Relaxed structures from a DFT study of the (31-44) twin boundary in hcp Re

They can include metastable forms and reference structures, such as a clean host or a free molecule. Learned potentials proposed many of the starting structures, and made any amorphous part.

One form of the boundary (Re80), relaxed in r2SCAN:
80
Lattice="5.2457 0 0 1.4503 9.8387 0 0 0 23.287" pbc="T T T"
Re 3.131 0.58 0.127
Re 1.25 3.936 0.487
Re 3.929 3.135 0.682
Re 2.061 6.516 1.014
Re 4.656 5.769 1.188
Re 2.765 9.12 1.661
Re 5.374 8.374 1.821
Re 2.022 1.898 2.197
Re 4.711 1.099 2.372
Re 2.814 4.484 2.742
Re 5.368 3.731 2.978
Re 6.062 6.291 3.403
Re 3.396 7.069 3.368
Re 4.214 9.722 3.951
Re 1.639 8.927 4.102
Re 3.591 2.432 4.42
Re 0.895 1.628 4.678
Re 1.726 4.26 5.095
Re 4.237 5.081 5.316
Re 4.786 7.707 5.475
Re 1.937 6.742 5.728
Re 4.389 0.309 6.307
Re 5.177 3.096 6.636
Re 3.018 9.525 6.661
Re 2.611 2.156 6.769
Re 2.331 4.67 7.74
Re 3.495 7.06 7.719
Re 6.044 7.844 7.863
Re 5.12 5.111 8.331
Re 1.022 1.701 8.682
Re 3.524 0.047 9.002
Re 3.897 2.682 8.993
Re 2.487 9.101 9.393
Re 1.694 6.449 9.856
Re 4.354 7.26 10.103
Re 0.942 3.902 10.4
Re 3.503 4.698 10.572
Re 5.342 1.253 11.08
Re 2.692 2.003 11.12
Re 6.134 8.547 11.509
Re 3.565 9.259 11.771
Re 5.446 5.903 12.131
Re 2.767 6.704 12.326
Re 4.635 3.323 12.658
Re 2.04 4.069 12.831
Re 3.931 0.718 13.304
Re 1.322 1.465 13.465
Re 4.674 7.94 13.841
Re 1.985 8.74 14.016
Re 3.882 5.355 14.385
Re 1.328 6.107 14.622
Re 3.3 2.77 15.012
Re 0.634 3.548 15.047
Re 2.482 0.116 15.595
Re 5.057 0.912 15.745
Re 3.105 7.407 16.064
Re 5.801 8.21 16.322
Re 4.97 5.578 16.739
Re 2.459 4.757 16.959
Re 1.91 2.132 17.118
Re 4.759 3.097 17.372
Re 2.307 9.53 17.951
Re 3.678 0.314 18.305
Re 1.519 6.743 18.279
Re 4.085 7.683 18.412
Re 3.201 2.779 19.363
Re 4.365 5.169 19.383
Re 0.652 1.995 19.507
Re 1.576 4.727 19.975
Re 5.674 8.138 20.326
Re 2.799 7.157 20.637
Re 3.172 9.791 20.646
Re 4.209 0.738 21.036
Re 5.002 3.39 21.5
Re 2.342 2.578 21.747
Re 5.754 5.936 22.043
Re 3.193 5.141 22.215
Re 1.354 8.585 22.723
Re 4.004 7.836 22.763
Re 0.562 1.292 23.153

One form of the boundary (Re84), relaxed in r2SCAN:
84
Lattice="5.2457 0 0 1.4503 9.8387 0 0 0 24.3125" pbc="T T T"
Re 3.008 7.202 0.239
Re 5.702 6.399 0.416
Re 3.772 9.765 0.717
Re 6.374 8.987 0.927
Re 3.063 2.557 1.348
Re 0.447 1.803 1.489
Re 3.81 5.144 1.942
Re 1.134 4.403 2.176
Re 4.552 7.721 2.493
Re 1.822 6.93 2.746
Re 3.812 0.466 2.964
Re 2.56 9.528 3.139
Re 4.478 3.115 3.635
Re 1.879 2.382 3.76
Re 2.695 4.927 4.445
Re 5.274 5.695 4.47
Re 3.354 7.503 4.864
Re 5.941 8.268 4.896
Re 2.579 0.337 5.21
Re 5.276 1.033 5.218
Re 0.79 3.584 5.805
Re 3.363 2.65 6.17
Re 1.765 6.271 6.749
Re 2.582 8.942 6.891
Re 4.625 7.167 7.167
Re 5.373 9.81 7.261
Re 4.337 4.624 7.62
Re 0.718 1.63 7.963
Re 1.804 4.049 8.093
Re 3.342 2.042 8.758
Re 1.22 8.249 9.035
Re 3.786 9.197 9.176
Re 5.739 5.846 9.478
Re 3.185 6.539 9.524
Re 5.176 3.258 10.082
Re 2.593 4.012 10.471
Re 4.454 0.612 10.605
Re 1.718 1.412 10.773
Re 5.03 7.855 11.207
Re 2.479 8.608 11.41
Re 4.419 5.298 11.829
Re 1.753 6.032 11.959
Re 3.688 2.636 12.395
Re 0.994 3.44 12.572
Re 2.924 0.074 12.873
Re 0.322 0.851 13.083
Re 3.633 7.282 13.504
Re 6.249 8.036 13.645
Re 2.886 4.695 14.098
Re 5.562 5.435 14.333
Re 2.144 2.118 14.65
Re 4.874 2.909 14.902
Re 2.884 9.373 15.12
Re 4.136 0.311 15.296
Re 2.218 6.723 15.792
Re 4.817 7.456 15.916
Re 1.422 4.143 16.626
Re 4.001 4.911 16.601
Re 3.342 2.336 17.021
Re 0.755 1.571 17.052
Re 1.42 8.806 17.374
Re 4.117 9.501 17.367
Re 5.906 6.255 17.961
Re 3.333 7.189 18.327
Re 4.931 3.568 18.905
Re 4.114 0.897 19.047
Re 2.071 2.671 19.324
Re 1.323 0.028 19.417
Re 2.359 5.214 19.776
Re 5.978 8.208 20.119
Re 4.892 5.789 20.249
Re 3.354 7.796 20.914
Re 5.476 1.59 21.191
Re 2.91 0.642 21.332
Re 0.957 3.993 21.634
Re 3.511 3.3 21.68
Re 1.52 6.581 22.238
Re 4.103 5.827 22.628
Re 2.242 9.227 22.761
Re 4.978 8.427 22.929
Re 1.666 1.983 23.364
Re 4.217 1.231 23.566
Re 2.277 4.541 23.985
Re 4.943 3.807 24.115

One form of the boundary (Re170), relaxed in r2SCAN:
170
Lattice="10.4913 0 0 1.4503 9.8387 0 0 0 24.6143" pbc="T T T"
Re 10.899 6.954 0.039
Re 2.388 0.489 0.343
Re 7.559 0.517 0.391
Re 6.39 9.63 0.62
Re 11.631 9.605 0.588
Re 8.191 3.093 0.987
Re 2.996 3.074 1.053
Re 5.585 2.344 1.176
Re 10.793 2.383 1.182
Re 8.932 5.694 1.491
Re 3.729 5.711 1.572
Re 1.214 4.94 1.71
Re 6.368 4.987 1.738
Re 9.795 8.341 1.93
Re 4.576 8.293 1.991
Re 7.215 7.555 2.211
Re 1.892 7.582 2.408
Re 1.304 0.432 2.675
Re 8.939 1.123 2.779
Re 6.396 0.39 2.898
Re 3.768 0.983 3.02
Re 4.413 3.575 3.24
Re 9.537 3.733 3.245
Re 6.929 2.875 3.524
Re 1.525 2.946 3.564
Re 10.347 6.182 3.553
Re 5.293 6.298 3.738
Re 2.76 5.547 4.151
Re 3.723 8.31 4.407
Re 9.195 8.456 4.377
Re 6.364 8.725 4.383
Re 7.809 6.151 4.464
Re 11.701 9.745 4.53
Re 1.223 7.294 5.207
Re 5.008 1.667 5.446
Re 2.05 1.037 5.54
Re 7.548 1.132 5.541
Re 8.298 3.828 5.511
Re 10.948 4.448 5.541
Re 5.581 4.464 5.521
Re 3.06 3.387 5.633
Re 10.053 1.935 6.065
Re 7.895 8.27 6.513
Re 4.675 6.614 6.736
Re 5.338 9.263 6.664
Re 2.762 8.534 6.768
Re 10.513 9.144 6.792
Re 9.858 6.478 6.982
Re 2.196 5.776 7.079
Re 7.32 5.76 7.126
Re 6.61 3.075 7.511
Re 1.382 3.177 7.613
Re 4.132 4.074 7.839
Re 9.27 3.952 7.869
Re 5.909 0.615 8.005
Re 0.627 0.694 8.172
Re 3.272 1.397 8.241
Re 8.531 1.375 8.318
Re 6.484 7.837 8.681
Re 1.257 7.789 8.763
Re 9.185 8.593 8.946
Re 4.001 8.596 8.971
Re 5.89 5.253 9.287
Re 11.12 5.274 9.283
Re 3.285 6.032 9.483
Re 8.542 6.014 9.485
Re 5.132 2.605 9.792
Re 10.393 2.65 9.901
Re 2.532 3.421 10.04
Re 7.731 3.419 10.036
Re 4.431 0.059 10.412
Re 9.635 0.052 10.419
Re 1.798 0.815 10.593
Re 7.019 0.822 10.591
Re 5.167 7.29 11.041
Re 10.409 7.281 11.069
Re 2.486 8.05 11.177
Re 7.707 8.031 11.165
Re 4.418 4.697 11.549
Re 9.633 4.691 11.563
Re 1.796 5.45 11.748
Re 7.062 5.448 11.795
Re 3.681 2.074 12.068
Re 8.927 2.081 12.157
Re 1.042 2.884 12.346
Re 6.286 2.87 12.3
Re 9.553 9.349 12.65
Re 4.383 9.322 12.698
Re 0.31 0.233 12.896
Re 5.552 0.209 12.928
Re 3.751 6.746 13.295
Re 8.946 6.764 13.36
Re 1.148 7.456 13.489
Re 6.357 7.495 13.483
Re 3.01 4.145 13.798
Re 8.212 4.128 13.879
Re 5.574 4.852 14.045
Re 10.727 4.899 14.017
Re 2.147 1.498 14.237
Re 7.365 1.546 14.298
Re 4.727 2.284 14.518
Re 10.05 2.257 14.715
Re 10.638 9.407 14.982
Re 3.003 8.716 15.086
Re 5.546 9.449 15.206
Re 8.174 8.855 15.327
Re 7.529 6.263 15.547
Re 2.404 6.106 15.552
Re 5.013 6.964 15.831
Re 1.595 3.656 15.861
Re 10.417 6.893 15.871
Re 6.648 3.541 16.045
Re 9.182 4.292 16.459
Re 5.578 1.113 16.69
Re 2.746 1.383 16.684
Re 8.219 1.529 16.714
Re 0.241 0.094 16.837
Re 4.133 3.688 16.771
Re 10.718 2.544 17.514
Re 0.993 5.39 17.848
Re 6.36 5.374 17.828
Re 3.644 6.011 17.818
Re 6.933 8.172 17.753
Re 4.394 8.706 17.848
Re 9.892 8.801 17.847
Re 8.881 6.452 17.94
Re 1.889 7.904 18.373
Re 4.047 1.568 18.82
Re 6.604 0.576 18.971
Re 7.266 3.225 19.044
Re 1.428 0.695 19.099
Re 9.18 1.304 19.075
Re 2.083 3.36 19.29
Re 4.621 4.079 19.433
Re 9.746 4.063 19.386
Re 5.332 6.763 19.818
Re 10.56 6.662 19.921
Re 7.81 5.765 20.146
Re 2.671 5.887 20.176
Re 6.032 9.224 20.312
Re 8.669 8.441 20.548
Re 11.315 9.145 20.48
Re 3.411 8.464 20.625
Re 5.457 2.002 20.989
Re 10.685 2.049 21.071
Re 2.757 1.246 21.253
Re 7.94 1.243 21.278
Re 0.822 4.565 21.59
Re 6.052 4.586 21.595
Re 3.4 3.825 21.792
Re 8.657 3.807 21.79
Re 6.81 7.234 22.099
Re 1.549 7.189 22.209
Re 4.211 6.42 22.343
Re 9.41 6.418 22.348
Re 2.307 9.787 22.726
Re 7.51 9.779 22.719
Re 4.922 9.017 22.899
Re 10.143 9.024 22.9
Re 6.775 2.549 23.348
Re 1.533 2.558 23.376
Re 4.234 1.807 23.472
Re 9.455 1.789 23.484
Re 2.308 5.148 23.87
Re 7.523 5.142 23.856
Re 4.88 4.391 24.102
Re 10.145 4.389 24.056
Re 8.26 7.765 24.375
Re 3.015 7.758 24.464
Re 5.656 6.969 24.607

One form of the boundary (Re80), relaxed in r2SCAN:
80
Lattice="5.2457 0 0 1.4503 9.8387 0 0 0 23.2546" pbc="T T T"
Re 1.544 9.429 0.524
Re 2.785 0.089 0.773
Re 3.566 2.871 0.89
Re 0.902 2.04 1.067
Re 4.145 5.242 1.917
Re 5.046 7.744 2.004
Re 1.528 5.037 2.102
Re 2.386 7.687 2.159
Re 2.603 1.888 2.979
Re 5.201 2.987 3.176
Re 4.928 0.199 3.255
Re 3.831 9.296 3.68
Re 3.219 6.558 4.202
Re 5.844 7.388 4.393
Re 2.417 4.083 4.552
Re 5.069 4.816 4.902
Re 1.419 1.479 5.224
Re 4.163 2.153 5.417
Re 2.308 8.716 5.77
Re 5.013 9.446 5.981
Re 1.667 6.052 6.408
Re 4.248 6.882 6.596
Re 0.874 3.491 6.922
Re 3.497 4.26 7.08
Re 0.194 0.885 7.562
Re 2.767 1.654 7.679
Re 6.138 8.118 8.085
Re 3.486 8.885 8.232
Re 5.394 5.52 8.667
Re 2.828 6.265 8.918
Re 4.675 2.919 9.21
Re 2.061 3.716 9.381
Re 3.888 0.324 9.792
Re 1.368 1.085 9.993
Re 4.664 7.58 10.34
Re 2.119 8.33 10.537
Re 3.929 4.974 11.065
Re 1.247 5.688 11.155
Re 3.237 2.385 11.422
Re 0.593 3.192 11.591
Re 5.152 0.41 12.151
Re 3.911 9.749 12.4
Re 3.13 6.967 12.517
Re 5.794 7.798 12.694
Re 2.551 4.597 13.544
Re 1.65 2.095 13.631
Re 5.168 4.802 13.729
Re 4.31 2.152 13.786
Re 4.093 7.951 14.606
Re 1.495 6.852 14.804
Re 1.768 9.64 14.882
Re 2.865 0.543 15.307
Re 3.477 3.281 15.829
Re 0.852 2.45 16.021
Re 4.279 5.756 16.18
Re 1.627 5.023 16.529
Re 5.277 8.36 16.851
Re 2.533 7.685 17.045
Re 4.388 1.123 17.398
Re 1.683 0.393 17.608
Re 5.029 3.787 18.035
Re 2.448 2.957 18.223
Re 5.822 6.347 18.549
Re 3.199 5.578 18.707
Re 6.502 8.954 19.189
Re 3.93 8.184 19.306
Re 0.558 1.721 19.712
Re 3.21 0.954 19.859
Re 1.302 4.319 20.295
Re 3.868 3.574 20.545
Re 2.021 6.919 20.837
Re 4.635 6.123 21.008
Re 2.808 9.515 21.42
Re 5.328 8.754 21.62
Re 2.032 2.259 21.967
Re 4.577 1.509 22.164
Re 2.767 4.864 22.692
Re 5.449 4.151 22.782
Re 3.459 7.454 23.049
Re 6.103 6.647 23.218

The cleaved cell (Re80), relaxed in r2SCAN:
80
Lattice="5.2457 0 0 1.4503 9.8387 0 0 0 36.287" pbc="T T F"
Re 3.271 6.903 6.992
Re 5.905 7.738 7.174
Re 2.303 4.557 7.436
Re 5.01 5.114 7.647
Re 1.766 1.896 8.025
Re 4.234 2.649 8.187
Re 2.345 9.177 8.542
Re 4.934 9.735 8.577
Re 1.601 6.511 9.135
Re 4.216 7.226 9.294
Re 0.908 3.885 9.707
Re 3.501 4.648 9.831
Re 5.365 1.296 10.204
Re 2.721 2.029 10.35
Re 6.082 8.549 10.77
Re 3.496 9.292 10.977
Re 5.435 5.929 11.411
Re 2.796 6.712 11.593
Re 4.678 3.316 11.938
Re 2.053 4.082 12.108
Re 3.957 0.729 12.512
Re 1.364 1.474 12.712
Re 4.643 7.974 13.083
Re 1.991 8.756 13.258
Re 3.871 5.375 13.654
Re 1.305 6.121 13.875
Re 3.28 2.775 14.247
Re 0.643 3.564 14.317
Re 2.47 0.135 14.833
Re 5.04 0.928 14.969
Re 3.097 7.422 15.313
Re 5.79 8.227 15.559
Re 4.964 5.587 16.005
Re 2.461 4.772 16.265
Re 1.919 2.154 16.364
Re 4.753 3.095 16.619
Re 2.298 9.564 17.179
Re 1.487 6.782 17.531
Re 3.669 0.322 17.555
Re 4.056 7.704 17.657
Re 3.202 2.798 18.617
Re 4.371 5.189 18.652
Re 0.65 2.007 18.751
Re 1.578 4.738 19.224
Re 5.629 8.124 19.596
Re 2.774 7.164 19.891
Re 3.177 9.794 19.894
Re 4.217 0.74 20.271
Re 5.008 3.392 20.754
Re 2.348 2.586 20.996
Re 5.753 5.94 21.317
Re 3.194 5.148 21.468
Re 3.994 7.817 22.031
Re 1.368 8.58 21.956
Re 0.547 1.291 22.403
Re 3.135 0.571 22.636
Re 1.252 3.941 23.029
Re 3.903 3.153 23.221
Re 2.079 6.504 23.575
Re 4.676 5.754 23.766
Re 2.772 9.111 24.176
Re 5.408 8.345 24.335
Re 2.06 1.894 24.697
Re 4.705 1.113 24.879
Re 2.753 4.484 25.313
Re 5.352 3.735 25.515
Re 3.442 7.058 25.933
Re 6.08 6.324 26.075
Re 4.209 9.676 26.459
Re 1.62 8.911 26.578
Re 3.478 2.415 26.992
Re 0.865 1.702 27.16
Re 4.201 4.924 27.702
Re 1.609 4.371 27.751
Re 4.945 7.68 28.104
Re 2.482 6.914 28.254
Re 4.278 0.304 28.638
Re 3.025 9.581 28.85
Re 5.164 2.929 29.115
Re 2.533 2.09 29.295

The cleaved cell (Re80), relaxed in r2SCAN:
80
Lattice="5.2457 0 0 1.4503 9.8387 0 0 0 36.287" pbc="T T F"
Re 2.41 8.949 6.841
Re 1.443 6.546 7.201
Re 4.137 7.202 7.4
Re 1.137 3.912 7.775
Re 3.785 4.671 7.85
Re 5.357 1.52 8.185
Re 2.783 2.02 8.459
Re 6.122 8.621 8.766
Re 3.543 9.346 8.96
Re 5.436 5.971 9.484
Re 2.75 6.712 9.54
Re 4.718 3.366 9.98
Re 2.07 4.121 10.075
Re 3.988 0.77 10.566
Re 1.315 1.531 10.655
Re 4.683 7.988 11.102
Re 2.022 8.782 11.225
Re 3.882 5.409 11.667
Re 1.313 6.139 11.916
Re 3.333 2.82 12.283
Re 0.71 3.592 12.357
Re 2.493 0.182 12.836
Re 5.071 0.938 12.978
Re 3.11 7.458 13.313
Re 5.768 8.256 13.548
Re 4.955 5.606 14.02
Re 1.971 2.186 14.399
Re 2.464 4.821 14.364
Re 4.789 3.131 14.644
Re 2.326 9.6 15.128
Re 1.446 6.848 15.544
Re 3.684 0.285 15.586
Re 4.01 7.697 15.67
Re 3.258 2.782 16.633
Re 4.386 5.207 16.704
Re 0.697 1.925 16.762
Re 1.576 4.683 17.19
Re 5.527 8.061 17.656
Re 2.696 7.116 17.909
Re 3.179 9.754 17.963
Re 4.201 0.704 18.295
Re 5.02 3.35 18.749
Re 2.346 2.546 18.997
Re 5.74 5.896 19.32
Re 3.191 5.103 19.458
Re 3.981 7.774 20.047
Re 1.381 8.543 19.951
Re 0.56 1.254 20.417
Re 3.123 0.512 20.661
Re 1.239 3.893 21.049
Re 3.922 3.088 21.215
Re 2.042 6.458 21.582
Re 4.641 5.705 21.764
Re 2.723 9.07 22.21
Re 5.395 8.294 22.329
Re 2 1.836 22.745
Re 4.661 1.074 22.916
Re 2.753 4.418 23.299
Re 5.347 3.678 23.521
Re 3.487 7.019 23.889
Re 6.133 6.242 24.023
Re 4.217 9.626 24.411
Re 1.565 8.858 24.631
Re 3.48 2.383 25.063
Re 0.866 1.614 25.181
Re 4.138 5.005 25.649
Re 1.623 4.218 25.745
Re 4.936 7.587 26.19
Re 2.312 6.83 26.317
Re 4.163 0.333 26.77
Re 3.059 9.426 26.823
Re 4.952 2.974 27.335
Re 2.296 2.229 27.524
Re 5.658 5.485 27.81
Re 2.965 4.992 28.153
Re 4.013 7.372 28.501
Re 1.372 8.141 28.455
Re 0.304 0.835 28.906
Re 2.859 0.17 29.099
Re 3.811 2.6 29.446
